Relaxed structures from a DFT study of these cases:
- solid Ir(C6H8)(C5H4Me) (C6H8 has SMILES C1=CCCC=C1); molecular crystal, 4 formula units per primitive cell
- gaseous Ir(C6H8)(C5H4Me) (C6H8 has SMILES C1=CCCC=C1); 4 formula units per primitive cell

They can include metastable forms, forms that only their symmetry keeps from distorting, and reference structures, such as a clean host or a free molecule. Many lattices were held, and may come from another functional.

The crystal (IrC12H15), relaxed in rev-vdW-DF2 with the lattice free:
{"group": "P2_1/c", "cell": {"a": 5.737, "b": 27.185, "c": 7.89, "beta": 128.71}, "sites": [["C", "4e", 0.066, 0.5873, 0.9809], ["C", "4e", 0.0722, 0.5246, 0.7512], ["C", "4e", 0.0812, 0.7055, 0.8002], ["C", "4e", 0.137, 0.6822, 0.664], ["C", "4e", 0.1486, 0.1755, 0.0483], ["C", "4e", 0.1946, 0.1547, 0.2427], ["C", "4e", 0.1955, 0.057, 0.9093], ["C", "4e", 0.2325, 0.5434, 0.9837], ["C", "4e", 0.2331, 0.2147, 0.8281], ["C", "4e", 0.2567, 0.0862, 0.6512], ["C", "4e", 0.3749, 0.1962, 0.0421], ["C", "4e", 0.4026, 0.0695, 0.8693], ["H", "4e", 0.0015, 0.5141, 0.2656], ["H", "4e", 0.032, 0.1253, 0.1948], ["H", "4e", 0.1641, 0.1835, 0.3266], ["H", "4e", 0.1848, 0.6068, 0.1366], ["H", "4e", 0.2247, 0.5246, 0.7109], ["H", "4e", 0.2494, 0.7157, 0.9697], ["H", "4e", 0.2525, 0.514, 0.0896], ["H", "4e", 0.294, 0.0517, 0.0799], ["H", "4e", 0.3417, 0.232, 0.7694], ["H", "4e", 0.353, 0.6723, 0.7086], ["H", "4e", 0.3543, 0.5701, 0.5068], ["H", "4e", 0.3841, 0.1001, 0.6012], ["H", "4e", 0.386, 0.6967, 0.323], ["H", "4e", 0.4216, 0.1397, 0.3605], ["H", "4e", 0.4632, 0.5545, 0.0578], ["Ir", "4e", 0.1364, 0.1323, 0.8046]]}
